Relaxed point defects in KScSe2 (C2/c)

Each is one defect in a periodic cell, named by the atoms that it adds and removes. Nearby atoms may have rearranged, and its site needn't be the most stable one. Unless it was free, the lattice is the bulk crystal's, which may come from another functional.

One Se vacancy (K16Sc16Se31, charge -2, atomic moments summing to 1.2 μB), loosely relaxed in r2SCAN:
63
Lattice="0 -11.5445 0 -11.545 0 0.1404 3.071 0 -15.3731" pbc="T T T"
Se 2.383 -9.356 -14.692
Se -3.348 -3.597 -14.648
Se -0.618 -0.721 -14.352
K 2.006 -3.294 -13.553
K -3.221 -9.617 -13.526
K -0.635 -6.297 -13.475
K -6.373 -0.579 -13.393
Sc 0.927 -10.715 -13.016
Sc -2.144 -2.242 -12.743
Sc -4.509 -4.571 -12.618
Sc -8.196 -8.259 -12.465
Se -0.616 -9.272 -11.569
Se -3.488 -6.648 -11.593
Se -6.571 -3.517 -11.587
Se -9.219 -0.711 -11.399
Se -3.446 -0.49 -11.371
Se -6.185 -9.299 -11.341
Se -9.246 -6.25 -11.333
Se -0.406 -3.518 -11.348
Sc -2.214 -4.881 -10.114
Sc -4.802 -2.277 -10.098
Sc 0.894 -7.89 -10.026
Sc -7.811 -10.731 -9.901
K -0.487 -0.543 -9.502
K -3.291 -9.211 -9.441
K -6.25 -6.273 -9.432
K -9.073 -3.409 -9.37
Se -0.766 -6.542 -8.62
Se -6.4 -0.826 -8.542
Se -9.315 -9.401 -8.292
Se -3.736 -3.821 -8.339
Se 0.836 -2.177 -6.971
Se -4.945 -7.968 -6.84
Se -2.041 -10.896 -6.748
Se -7.894 -4.964 -6.668
K 0.626 -8.038 -5.919
K -2.133 -5.2 -5.86
K -7.935 -11.011 -5.785
K -5.093 -2.259 -5.83
Sc -3.562 -9.471 -5.294
Sc -6.427 -6.537 -5.329
Sc -0.57 -0.916 -5.257
Sc -9.429 -3.548 -5.086
Se 0.766 -10.751 -3.879
Se -2.272 -2.27 -3.876
Se -7.94 -7.991 -3.834
Se -4.958 -5.069 -3.808
Se -5.019 -10.916 -3.741
Se -2.094 -8.042 -3.738
Se -10.734 -5.285 -3.676
Se -7.726 -2.219 -3.669
Sc -0.552 -3.561 -2.463
Sc -6.492 -9.404 -2.265
Sc -3.554 -6.537 -2.252
Sc -9.457 -0.879 -2.303
K -7.72 -5.116 -1.858
K -2.048 -11.059 -1.788
K -10.727 -8.108 -1.821
K -4.877 -2.219 -1.759
Se -2.034 -5.036 -0.866
Se -8.08 -10.755 -0.804
Se -5.198 -7.802 -0.727
Se -10.85 -2.157 -0.571

One Se vacancy (K16Sc16Se31, charge -1, atomic moments summing to 0.6 μB), loosely relaxed in r2SCAN:
63
Lattice="0 -11.5445 0 -11.545 0 0.1404 3.071 0 -15.3731" pbc="T T T"
Se 2.395 -9.366 -14.704
Se -3.369 -3.587 -14.666
Se -0.609 -0.724 -14.361
K -3.238 -9.561 -13.468
K 2.038 -3.308 -13.507
K -0.65 -6.304 -13.439
K -6.381 -0.579 -13.361
Sc 0.924 -10.71 -13.017
Sc -2.156 -2.243 -12.745
Sc -4.509 -4.566 -12.622
Sc -8.187 -8.247 -12.48
Se -0.603 -9.266 -11.564
Se -3.482 -6.642 -11.598
Se -6.574 -3.514 -11.589
Se -0.406 -3.508 -11.351
Se -9.216 -0.691 -11.394
Se -3.446 -0.48 -11.376
Se -6.187 -9.299 -11.344
Se -9.25 -6.246 -11.34
Sc -2.224 -4.862 -10.116
Sc -4.789 -2.282 -10.106
Sc 0.896 -7.876 -10.025
Sc -7.802 -10.72 -9.893
K -3.307 -9.195 -9.495
K -6.225 -6.29 -9.49
K -0.492 -0.55 -9.54
K -9.09 -3.409 -9.413
Se -0.751 -6.52 -8.612
Se -6.398 -0.825 -8.533
Se -9.309 -9.385 -8.284
Se -3.722 -3.797 -8.317
Se 0.835 -2.178 -6.893
Se -2.09 -10.834 -6.812
Se -4.942 -7.972 -6.835
Se -7.841 -5.022 -6.748
K 0.628 -8.038 -5.935
K -2.161 -5.228 -5.901
K -7.918 -10.998 -5.823
K -5.087 -2.255 -5.844
Sc -0.67 -0.822 -5.36
Sc -3.589 -9.455 -5.275
Sc -6.409 -6.561 -5.316
Sc -9.331 -3.651 -5.204
Se 0.765 -10.865 -3.862
Se -2.167 -2.273 -3.861
Se -7.956 -7.989 -3.831
Se -4.962 -5.066 -3.801
Se -5.026 -10.939 -3.743
Se -2.082 -8.044 -3.745
Se -10.735 -5.191 -3.681
Se -7.827 -2.23 -3.675
Sc -6.471 -9.388 -2.287
Sc -3.576 -6.571 -2.264
Sc -0.65 -3.677 -2.348
Sc -9.352 -0.792 -2.189
K -10.733 -8.119 -1.808
K -7.715 -5.149 -1.796
K -2.085 -11.036 -1.743
K -4.874 -2.224 -1.737
Se -2.081 -5.106 -0.792
Se -8.042 -10.682 -0.739
Se -5.191 -7.824 -0.73
Se -10.832 -2.188 -0.649

One Sc vacancy (K16Sc15Se32, charge -3), relaxed in r2SCAN:
63
Lattice="0 -11.5445 0 -11.545 0 0.1404 3.071 0 -15.3731" pbc="T T T"
Se 2.273 -9.268 -14.691
Se -0.951 -0.408 -14.669
Se -6.584 -6.127 -14.57
Se -3.305 -3.629 -14.509
K 2.459 -3.717 -13.459
K -3.366 -9.5 -13.428
K -0.58 -6.407 -13.412
Sc 0.774 -10.716 -13.148
Sc -7.807 -7.816 -12.966
Sc -4.873 -5.002 -13.004
Sc -1.911 -2.098 -12.952
K -6.645 -0.392 -12.973
Se 1.971 -0.88 -11.882
Se -6.148 -9.057 -11.681
Se -0.65 -9.255 -11.552
Se -3.42 -6.502 -11.524
Se -6.298 -3.562 -11.458
Se -0.514 -3.632 -11.437
Se -3.348 -0.686 -11.391
Se -9.225 -6.378 -11.337
Sc 0.909 -7.945 -9.94
Sc -2.031 -5.049 -9.942
Sc -4.803 -2.183 -9.84
K -3.71 -9.516 -9.54
K -6.402 -6.524 -9.517
K -0.182 -0.28 -9.481
K -8.802 -3.001 -9.391
Se -0.677 -6.557 -8.416
Se -6.254 -0.841 -8.405
Se -9.466 -9.426 -8.254
Se -3.552 -3.82 -8.298
Se 0.808 -2.233 -6.886
Se -2.13 -10.876 -6.803
Se -4.924 -7.963 -6.816
Se -7.845 -5.038 -6.743
K -7.878 -10.955 -6.017
K 0.708 -8.062 -5.87
K -2.117 -5.243 -5.793
K -5.042 -2.29 -5.803
Sc -0.657 -0.819 -5.367
Sc -3.58 -9.464 -5.264
Sc -6.429 -6.585 -5.309
Sc -9.336 -3.678 -5.191
Se 0.773 -10.854 -3.877
Se -2.144 -2.278 -3.857
Se -7.927 -8.029 -3.81
Se -4.986 -5.096 -3.791
Se -5.01 -10.961 -3.741
Se -2.083 -8.049 -3.715
Se -10.756 -5.18 -3.655
Se -7.852 -2.253 -3.649
Sc -6.463 -9.444 -2.253
Sc -0.646 -3.654 -2.29
Sc -3.589 -6.579 -2.237
Sc -9.373 -0.782 -2.18
K -2.011 -11.029 -1.777
K -4.925 -2.313 -1.783
K -10.631 -8.104 -1.692
K -7.754 -5.22 -1.702
Se -2.246 -4.965 -0.79
Se -8.056 -10.717 -0.722
Se -5.196 -7.837 -0.719
Se -10.936 -2.05 -0.624

One Sc vacancy (K16Sc15Se32, charge -2, atomic moments summing to 0.6 μB), relaxed in r2SCAN:
63
Lattice="0 -11.5445 0 -11.545 0 0.1404 3.071 0 -15.3731" pbc="T T T"
Se 2.274 -9.272 -14.642
Se -3.373 -3.585 -14.551
Se -0.867 -0.447 -14.628
Se -6.568 -6.18 -14.542
K -0.554 -6.439 -13.466
K 2.47 -3.733 -13.483
K -3.345 -9.511 -13.449
Sc 0.767 -10.69 -13.109
K -6.579 -0.439 -13.107
Sc -7.826 -7.802 -12.951
Sc -4.89 -4.962 -13.019
Sc -1.971 -2.104 -12.984
Se 2 -0.857 -11.761
Se -0.676 -9.249 -11.554
Se -6.133 -9.061 -11.61
Se -3.436 -6.508 -11.573
Se -0.502 -3.624 -11.521
Se -6.322 -3.537 -11.474
Se -3.36 -0.672 -11.412
Se -9.218 -6.376 -11.332
Sc 0.893 -7.942 -9.953
Sc -2.024 -5.045 -9.965
Sc -4.809 -2.171 -9.862
K -3.738 -9.591 -9.452
K -6.378 -6.459 -9.464
K -0.255 -0.279 -9.429
K -8.775 -3.024 -9.312
Se -0.682 -6.543 -8.439
Se -6.242 -0.804 -8.436
Se -9.478 -9.473 -8.317
Se -3.55 -3.829 -8.344
Se 0.795 -2.243 -6.887
Se -2.125 -10.871 -6.779
Se -4.93 -7.965 -6.808
Se -7.85 -5.043 -6.736
K -7.859 -10.938 -6.018
K 0.707 -8.088 -5.891
K -2.114 -5.226 -5.79
K -5.042 -2.279 -5.82
Sc -6.426 -6.583 -5.295
Sc -0.65 -0.824 -5.349
Sc -3.583 -9.457 -5.243
Sc -9.341 -3.676 -5.182
Se -7.939 -8.031 -3.816
Se -4.982 -5.087 -3.791
Se -2.15 -2.274 -3.849
Se -5.011 -10.961 -3.727
Se -10.76 -10.857 -3.727
Se -2.072 -8.045 -3.709
Se -7.847 -2.252 -3.65
Se -10.76 -5.178 -3.644
Sc -6.474 -9.44 -2.256
Sc -0.647 -3.646 -2.288
Sc -3.588 -6.575 -2.243
Sc -9.363 -0.787 -2.173
K -1.999 -11.021 -1.788
K -4.912 -2.313 -1.798
K -10.648 -8.104 -1.708
K -7.768 -5.23 -1.73
Se -2.237 -4.97 -0.785
Se -8.057 -10.714 -0.702
Se -5.191 -7.843 -0.722
Se -10.935 -2.046 -0.608

One interstitial Se atom (K16Sc16Se33, charge -2), loosely relaxed in r2SCAN:
65
Lattice="0 -11.5445 0 -11.545 0 0.1404 3.071 0 -15.3731" pbc="T T T"
Se 2.89 -9.853 -14.881
Se -3.559 -3.524 -14.608
Se -0.53 -0.869 -14.54
Se -6.595 -6.556 -14.385
K -4.107 -8.974 -13.61
K 2.254 -3.679 -13.561
K -6.262 -0.719 -13.477
Sc 1.314 -11.08 -13.327
K -0.639 -6.583 -13.204
Sc -5.028 -4.97 -13.074
Sc -2.044 -2.236 -12.97
Sc -8.194 -8.037 -12.815
Se 1.177 -9.226 -11.647
Se -3.554 -6.342 -11.59
Se -6.34 -3.45 -11.511
Se -9.059 -1.024 -11.522
Se -3.357 -0.579 -11.469
Se -6.442 -9.269 -11.414
Se -0.616 -3.68 -11.437
Se -9.074 -6.086 -11.285
Sc -8.156 -10.591 -10.072
Sc -4.824 -2.135 -9.972
Sc -1.838 -5.275 -9.754
Se -1.356 -7.898 -9.576
Sc 1.139 -7.373 -9.571
K -0.46 -0.019 -9.642
K -6.175 -6.277 -9.496
K -9.102 -3.377 -9.435
K -4.059 -9.672 -9.32
Se -6.443 -0.603 -8.66
Se -3.59 -3.805 -8.447
Se -9.027 -9.116 -8.101
Se 0.335 -5.358 -7.914
Se 0.927 -1.752 -7.08
Se -2.17 -10.793 -6.811
Se -4.888 -7.781 -6.763
Se -7.612 -4.872 -6.803
K 0.339 -8.192 -5.958
K -5.34 -2.426 -5.891
K -8.102 -11.126 -5.802
K -2.389 -5.339 -5.808
Sc -9.777 -3.914 -5.743
Sc -0.711 -0.802 -5.403
Sc -3.686 -9.447 -5.272
Sc -6.527 -6.544 -5.241
Se 0.568 -5.271 -3.976
Se -2.238 -2.319 -3.956
Se -5.147 -11.033 -3.889
Se -8.279 -2.436 -3.944
Se 0.635 -10.838 -3.824
Se -8.027 -8.034 -3.765
Se -2.226 -8.084 -3.683
Se -5.149 -5.083 -3.634
Sc -0.776 -3.769 -2.409
Sc -6.491 -9.499 -2.317
Sc -9.472 -0.918 -2.302
Sc -3.719 -6.633 -2.177
K -2.185 -11.032 -1.878
K -10.84 -7.968 -1.791
K -8.201 -5.044 -1.792
K -5.275 -2.152 -1.847
Se -7.813 -11.101 -0.859
Se -2.166 -5.203 -0.77
Se -10.856 -2.372 -0.709
Se -5.066 -8.158 -0.638

One interstitial Se atom (K16Sc16Se33, charge -1, atomic moments summing to 0.6 μB), loosely relaxed in r2SCAN:
65
Lattice="0 -11.5445 0 -11.545 0 0.1404 3.071 0 -15.3731" pbc="T T T"
Se 2.728 -9.81 -14.841
Se -3.395 -3.775 -14.62
Se -0.569 -0.845 -14.616
Se -6.539 -6.615 -14.333
K -4.076 -9.077 -13.617
K 2.24 -3.601 -13.622
K -0.737 -6.356 -13.475
K -6.43 -0.621 -13.49
Sc 1.152 -11.026 -13.283
Sc -2.095 -2.197 -13.071
Sc -4.939 -5.079 -13.022
Sc -8.265 -8.018 -12.808
Se 0.967 -9.206 -11.556
Se -6.284 -3.475 -11.566
Se -3.424 -0.508 -11.603
Se -3.478 -6.534 -11.511
Se -0.642 -3.606 -11.52
Se -9.192 -0.979 -11.511
Se -6.526 -9.286 -11.422
Se -9.097 -6.021 -11.322
Sc -8.255 -10.555 -10.033
Sc -4.866 -2.035 -10.041
Sc -1.898 -5.153 -9.84
Sc 1.193 -7.378 -9.663
K -0.73 -0.807 -9.573
K -6.231 -6.352 -9.471
K -4.002 -9.608 -9.377
K -8.955 -3.322 -9.39
Se -1.334 -7.629 -8.936
Se -6.497 -0.575 -8.669
Se -3.469 -3.565 -8.496
Se -8.835 -8.885 -8.1
Se 0.262 -5.348 -8.079
Se 0.986 -1.809 -6.973
Se -2.192 -10.891 -6.847
Se -4.883 -7.794 -6.771
Se -7.614 -4.851 -6.761
K 0.438 -8.189 -5.922
K -2.393 -5.352 -5.869
K -5.265 -2.375 -5.898
K -8.081 -11.079 -5.8
Sc -9.566 -3.774 -5.485
Sc -0.734 -0.822 -5.374
Sc -3.668 -9.473 -5.32
Sc -6.525 -6.58 -5.242
Se 0.624 -5.267 -3.985
Se -5.146 -11.018 -3.903
Se -2.258 -2.335 -3.93
Se 0.636 -10.866 -3.813
Se -8.05 -8.055 -3.766
Se -8.076 -2.388 -3.836
Se -2.194 -8.106 -3.748
Se -5.126 -5.122 -3.661
Sc -0.766 -3.79 -2.43
Sc -6.505 -9.51 -2.327
Sc -9.453 -0.911 -2.279
Sc -3.694 -6.683 -2.229
K -2.227 -11.008 -1.903
K -5.204 -2.199 -1.886
K -10.866 -7.972 -1.76
K -8.161 -5.134 -1.754
Se -7.81 -11.112 -0.84
Se -2.121 -5.268 -0.818
Se -5.048 -8.188 -0.676
Se -10.822 -2.408 -0.741

One interstitial K atom (K17Sc16Se32, charge +1), relaxed in r2SCAN:
65
Lattice="0 -11.5445 0 -11.545 0 0.1404 3.071 0 -15.3731" pbc="T T T"
Se 2.04 -9.014 -14.507
Se -0.492 -0.765 -14.528
Se -6.223 -6.553 -14.448
Se -2.9 -4.06 -14.428
K -5.051 -1.841 -14.351
K -7.286 -11.242 -13.808
K -0.505 -6.45 -13.468
K 2.269 -3.469 -13.491
K -3.551 -9.262 -13.429
Sc 0.697 -10.627 -13.001
Sc -4.694 -5.187 -12.931
Sc -1.767 -2.278 -12.909
Sc -7.881 -7.69 -12.849
Se -6.267 -3.548 -11.703
Se -3.375 -0.718 -11.63
Se 2.217 -0.599 -11.587
Se -6.395 -9.216 -11.41
Se -0.723 -9.249 -11.416
Se -3.398 -6.618 -11.311
Se -0.364 -3.576 -11.262
Se -9.224 -6.262 -11.235
Sc -4.854 -2.148 -10.073
Sc -7.854 -10.712 -9.906
Sc 0.863 -7.849 -9.934
Sc -1.989 -5.019 -9.874
K -3.578 -9.481 -9.467
K -6.219 -6.279 -9.373
K -8.989 -3.354 -9.354
K -0.47 -0.538 -9.436
Se -6.381 -0.757 -8.552
Se -0.596 -6.494 -8.351
Se -3.607 -3.665 -8.442
Se -9.359 -9.436 -8.298
Se -5.038 -8.073 -6.854
Se 0.915 -2.139 -6.874
Se -2.258 -11.001 -6.843
Se -7.828 -5.036 -6.715
K -7.863 -10.929 -5.775
K 0.852 -7.904 -5.796
K -2.116 -5.132 -5.775
K -4.973 -2.177 -5.808
Sc -0.653 -0.794 -5.385
Sc -3.59 -9.47 -5.286
Sc -6.394 -6.592 -5.289
Sc -9.271 -3.616 -5.157
Se 0.724 -10.737 -3.929
Se -2.107 -2.253 -3.857
Se -7.901 -8.024 -3.778
Se -2.057 -8.019 -3.811
Se -4.939 -5.097 -3.798
Se -4.989 -10.977 -3.73
Se -10.685 -5.142 -3.644
Se -7.787 -2.209 -3.586
Sc -6.411 -9.435 -2.262
Sc -3.525 -6.592 -2.27
Sc -0.615 -3.646 -2.327
Sc -9.41 -0.694 -2.317
K -2.124 -10.859 -1.821
K -4.719 -2.441 -1.801
K -10.774 -7.957 -1.722
K -7.658 -5.326 -1.747
Se -2.091 -5.053 -0.797
Se -8.088 -10.683 -0.744
Se -5.016 -7.978 -0.711
Se -10.889 -2.005 -0.661

One interstitial Sc atom (K16Sc17Se32, charge +3), loosely relaxed in r2SCAN:
65
Lattice="0 -11.5445 0 -11.545 0 0.1404 3.071 0 -15.3731" pbc="T T T"
Se -3.225 -3.771 -14.56
Se -0.315 -0.848 -14.567
Se 1.973 -8.949 -14.474
Se -6.189 -6.765 -14.496
Sc -5.051 -1.971 -14.154
K -7.324 -11.129 -13.97
K -0.464 -6.539 -13.471
K 2.071 -3.378 -13.47
K -3.619 -9.167 -13.403
Sc 0.709 -10.626 -12.987
Sc -4.82 -5.25 -13.04
Sc -1.778 -2.161 -13.004
Sc -7.919 -7.688 -12.81
Se -6.329 -3.327 -12.136
Se -3.747 -0.701 -12.121
Se 2.267 -0.569 -11.613
Se -0.741 -9.283 -11.394
Se -6.383 -9.19 -11.413
Se -3.41 -6.528 -11.431
Se -0.502 -3.408 -11.256
Se -9.254 -6.193 -11.23
Sc -4.987 -2.091 -10.235
Sc -7.842 -10.671 -9.918
Sc 0.835 -7.811 -9.928
Sc -2.068 -4.953 -9.914
K -6.373 -6.485 -9.278
K -9.112 -3.384 -9.273
K -0.231 -0.346 -9.258
K -3.261 -9.079 -9.244
Se -3.828 -3.659 -8.619
Se -6.471 -0.856 -8.612
Se -0.743 -6.509 -8.392
Se -9.347 -9.377 -8.311
Se -5.22 -8.255 -6.779
Se 0.892 -2.095 -6.767
Se -2.037 -10.881 -6.662
Se -8.04 -5.325 -6.691
K -4.888 -2.172 -5.857
K -7.845 -10.934 -5.763
K 0.771 -8.009 -5.755
K -2.116 -5.037 -5.733
Sc -3.614 -9.475 -5.228
Sc -6.515 -6.738 -5.19
Sc -9.302 -3.705 -5.195
Sc -0.537 -0.747 -5.137
Se -2.092 -7.973 -3.809
Se -5.018 -5.15 -3.817
Se -7.665 -2.336 -3.762
Se -4.997 -11.023 -3.693
Se -7.945 -8.188 -3.576
Se -10.744 -5.138 -3.615
Se -2.014 -2.219 -3.648
Se -10.688 -10.884 -3.331
Sc -3.59 -6.592 -2.27
Sc -0.529 -3.672 -2.179
Sc -9.139 -1 -2.227
Sc -6.396 -9.599 -2.128
K -4.782 -2.378 -1.886
K -2.265 -10.681 -1.774
K -7.799 -5.321 -1.812
K -10.999 -7.807 -1.7
Se -2.099 -5.088 -0.774
Se -4.98 -8.08 -0.68
Se -7.555 -11.445 -0.462
Se -10.227 -2.529 -0.399

One interstitial Sc atom (K16Sc17Se32, charge +2, atomic moments summing to 0.7 μB), loosely relaxed in r2SCAN:
65
Lattice="0 -11.5445 0 -11.545 0 0.1404 3.071 0 -15.3731" pbc="T T T"
Se -0.312 -0.826 -14.575
Se 2.002 -8.962 -14.475
Se -6.166 -6.822 -14.49
Se -3.186 -3.881 -14.543
Sc -4.975 -1.972 -14.084
K -7.249 -11.12 -13.939
K -0.51 -6.451 -13.459
K 2.065 -3.337 -13.474
K -3.604 -9.193 -13.398
Sc -1.883 -2.135 -13.058
Sc 0.723 -10.634 -12.996
Sc -4.788 -5.272 -13.048
Sc -7.917 -7.681 -12.799
Se -6.32 -3.417 -12.055
Se -3.777 -0.677 -11.979
Se 2.293 -0.565 -11.612
Se -0.737 -9.288 -11.407
Se -6.39 -9.159 -11.36
Se -3.405 -6.548 -11.394
Se 2.271 -6.201 -11.363
Se -0.555 -3.393 -11.284
Sc -4.993 -2.138 -10.195
Sc -7.84 -10.679 -9.893
Sc 0.83 -7.832 -9.927
Sc -2.055 -4.951 -9.907
K -3.336 -9.182 -9.316
K -6.28 -6.358 -9.318
K -9.106 -3.37 -9.32
K -0.317 -0.429 -9.335
Se -6.489 -0.875 -8.577
Se -3.796 -3.679 -8.548
Se -0.731 -6.522 -8.387
Se -9.392 -9.425 -8.298
Se -5.217 -8.234 -6.803
Se 0.854 -2.132 -6.796
Se -2.083 -10.917 -6.702
Se -8.054 -5.327 -6.712
K -7.856 -10.945 -5.761
K 0.78 -7.991 -5.758
K -2.107 -5.021 -5.753
K -4.87 -2.141 -5.837
Sc -3.612 -9.467 -5.254
Sc -6.516 -6.722 -5.208
Sc -9.315 -3.708 -5.202
Sc -0.556 -0.753 -5.173
Se -2.088 -7.973 -3.827
Se -5.013 -5.143 -3.827
Se -7.69 -2.317 -3.783
Se -4.985 -10.999 -3.706
Se -2.019 -2.208 -3.651
Se -7.933 -8.164 -3.582
Se -10.752 -5.139 -3.621
Se -10.683 -10.879 -3.4
Sc -3.572 -6.58 -2.277
Sc -0.504 -3.641 -2.174
Sc -9.142 -0.976 -2.198
Sc -6.387 -9.588 -2.121
K -2.223 -10.71 -1.785
K -7.816 -5.28 -1.782
K -4.819 -2.358 -1.849
K -10.967 -7.844 -1.707
Se -2.077 -5.083 -0.784
Se -4.966 -8.057 -0.684
Se -7.516 -11.402 -0.492
Se -10.278 -2.462 -0.398

Se in place of one K atom (K15Sc16Se33, charge +1), relaxed in r2SCAN:
64
Lattice="0 -11.5445 0 -11.545 0 0.1404 3.071 0 -15.3731" pbc="T T T"
Se 2.25 -9.275 -14.609
Se -3.44 -3.575 -14.587
Se -0.528 -0.718 -14.563
Se -6.404 -6.398 -14.465
K -0.602 -6.412 -13.506
K 2.282 -3.533 -13.533
K -3.506 -9.25 -13.348
K -6.432 -0.624 -13.302
Sc 0.863 -10.732 -13.032
Sc -4.9 -4.948 -12.986
Sc -2.023 -2.122 -13.023
Sc -7.834 -7.858 -12.915
Se 2.289 -6.341 -11.559
Se -0.641 -9.298 -11.536
Se -3.472 -6.455 -11.485
Se -6.392 -3.519 -11.473
Se -0.517 -3.537 -11.508
Se 2.301 -0.676 -11.521
Se -3.434 -0.607 -11.514
Se -6.329 -9.279 -11.406
Sc 0.892 -7.876 -10.03
Sc -2.023 -4.961 -9.984
Sc -4.858 -2.096 -9.967
Sc -7.802 -10.718 -9.848
K -0.532 -0.611 -9.565
K -3.469 -9.364 -9.538
K -6.333 -6.39 -9.506
K -9.166 -3.513 -9.484
Se -0.604 -6.476 -8.495
Se -3.473 -3.576 -8.407
Se -6.26 -0.627 -8.442
Se -9.247 -9.297 -8.324
Se 0.644 -2.423 -6.994
Se -4.756 -7.807 -6.894
Se -2.083 -10.86 -6.829
Se -7.755 -4.981 -6.765
K 0.633 -8.152 -5.947
K -2.163 -5.224 -5.861
K -5.137 -2.301 -5.888
Sc -0.63 -0.885 -5.454
Sc -3.637 -9.483 -5.366
Sc -6.414 -6.643 -5.384
Sc -9.326 -3.632 -5.295
Se -7.839 -10.987 -4.286
Se -7.987 -8.244 -3.952
Se -10.591 -10.876 -3.865
Se -2.12 -2.239 -3.876
Se -5.207 -11.029 -3.831
Se -5.063 -5.165 -3.796
Se -7.782 -2.08 -3.755
Se -2.13 -8.241 -3.718
Se -10.597 -5.168 -3.684
Sc -0.585 -3.673 -2.371
Sc -3.613 -6.675 -2.298
Sc -6.601 -9.537 -2.152
Sc -9.256 -0.679 -2.089
K -1.834 -11.125 -1.717
K -10.842 -7.934 -1.68
K -7.728 -5.368 -1.662
K -4.673 -2.548 -1.728
Se -2.132 -5.104 -0.916
Se -5.242 -7.898 -0.762
Se -10.872 -2.062 -0.698
Se -8.184 -10.591 -0.476

Se in place of one K atom (K15Sc16Se33, charge -1), relaxed in r2SCAN:
64
Lattice="0 -11.5445 0 -11.545 0 0.1404 3.071 0 -15.3731" pbc="T T T"
Se 2.379 -9.327 -14.604
Se -3.349 -3.624 -14.547
Se -0.532 -0.735 -14.518
Se -6.295 -6.527 -14.445
K 2.194 -3.396 -13.56
K -3.609 -9.217 -13.504
K -0.663 -6.3 -13.515
K -6.457 -0.502 -13.506
Sc 0.861 -10.699 -13.084
Sc -4.896 -4.949 -13.011
Sc -2.038 -2.096 -12.965
Sc -7.827 -7.845 -12.877
Se -0.686 -9.254 -11.64
Se -6.44 -3.494 -11.582
Se 2.286 -0.659 -11.589
Se -3.476 -6.431 -11.486
Se 2.287 -6.319 -11.527
Se -3.49 -0.562 -11.511
Se -0.544 -3.489 -11.413
Se -6.322 -9.245 -11.345
Sc 0.826 -7.878 -10.076
Sc -4.937 -2.101 -10.028
Sc -7.853 -10.725 -9.886
Sc -2.061 -4.953 -9.935
K -3.379 -9.206 -9.488
K -0.476 -0.512 -9.491
K -6.259 -6.245 -9.401
K -9.104 -3.377 -9.357
Se -0.717 -6.585 -8.506
Se -6.5 -0.815 -8.505
Se -9.473 -9.466 -8.399
Se -3.671 -3.662 -8.442
Se -2.3 -10.983 -6.893
Se -4.807 -7.83 -6.853
Se 0.482 -2.53 -6.938
Se -7.892 -5.011 -6.704
K 0.977 -7.947 -5.862
K -2.052 -5.094 -5.837
K -4.926 -1.918 -5.845
Sc -0.71 -0.829 -5.433
Sc -3.523 -9.398 -5.279
Sc -6.359 -6.523 -5.315
Sc -9.32 -3.532 -5.153
Se -8.09 -1.166 -4.769
Se 0.521 -10.73 -3.921
Se -2.143 -2.285 -3.883
Se -7.829 -8.009 -3.843
Se -1.982 -7.942 -3.818
Se -4.909 -5.052 -3.8
Se -4.775 -10.935 -3.649
Se -10.698 -5.137 -3.642
Se -7.764 -2.7 -2.996
Sc -9.401 -0.662 -2.424
Sc -6.392 -9.47 -2.334
Sc -3.51 -6.576 -2.3
Sc -0.625 -3.633 -2.33
K -1.969 -11.014 -1.798
K -10.645 -8.074 -1.77
K -4.672 -2.41 -1.745
K -7.511 -5.621 -1.604
Se -8.062 -10.693 -0.828
Se -5.061 -7.925 -0.75
Se -2.171 -4.995 -0.784
Se -10.962 -1.918 -0.747

Se in place of one K atom (K15Sc16Se33, charge -3), loosely relaxed in r2SCAN:
64
Lattice="0 -11.5445 0 -11.545 0 0.1404 3.071 0 -15.3731" pbc="T T T"
Se 2.406 -9.348 -14.575
Se -3.255 -3.698 -14.489
Se -0.481 -0.786 -14.471
Se -6.225 -6.553 -14.399
K -3.582 -9.232 -13.555
K 2.258 -3.389 -13.594
K -6.388 -0.51 -13.611
K -0.68 -6.276 -13.516
Sc 0.904 -10.726 -13.056
Sc -4.839 -4.96 -12.961
Sc -7.8 -7.846 -12.873
Sc -1.982 -2.147 -12.926
Se -0.645 -9.273 -11.634
Se -6.408 -3.483 -11.582
Se -3.425 -0.577 -11.503
Se -6.236 -9.233 -11.393
Se -3.401 -6.39 -11.408
Se -9.23 -6.299 -11.403
Se -0.481 -3.51 -11.369
Se -9.192 -0.668 -11.431
Sc 0.856 -7.857 -10.084
Sc -4.887 -2.111 -10.026
Sc -7.766 -10.692 -9.926
Sc -1.991 -4.91 -9.804
K -3.267 -9.198 -9.43
K -6.222 -6.225 -9.368
K -0.417 -0.583 -9.403
K -9.112 -3.345 -9.273
Se -9.299 -9.344 -8.454
Se -0.722 -6.681 -8.48
Se -6.357 -0.701 -8.536
Se -3.736 -3.687 -8.409
Se 0.162 -2.876 -7.07
Se -4.792 -7.844 -6.854
Se -1.81 -10.696 -6.824
Se -7.754 -4.867 -6.728
K 0.807 -8.391 -5.806
K -2.038 -5.014 -5.773
K -5.759 -2.066 -5.657
Sc -0.325 -0.825 -5.372
Sc -3.42 -9.395 -5.312
Sc -6.359 -6.491 -5.329
Se -9.206 -0.812 -5.333
Sc -9.388 -3.453 -5.173
Se -7.863 -7.972 -3.876
Se -2.047 -2.198 -3.871
Se -4.825 -10.926 -3.796
Se -2.03 -7.905 -3.768
Se -4.885 -5.047 -3.817
Se -10.759 -5.161 -3.67
Se 0.363 -10.659 -3.466
Se -7.75 -2.821 -3.147
Sc -9.305 -0.793 -2.601
Sc -6.391 -9.455 -2.405
Sc -3.534 -6.527 -2.269
Sc -0.612 -3.618 -2.336
K -10.705 -7.95 -1.75
K -4.849 -2.316 -1.832
K -2.144 -11.067 -1.748
K -7.639 -5.528 -1.656
Se -7.867 -10.855 -0.902
Se -5.086 -7.923 -0.759
Se -2.167 -4.993 -0.74
Se -10.811 -2.053 -0.726
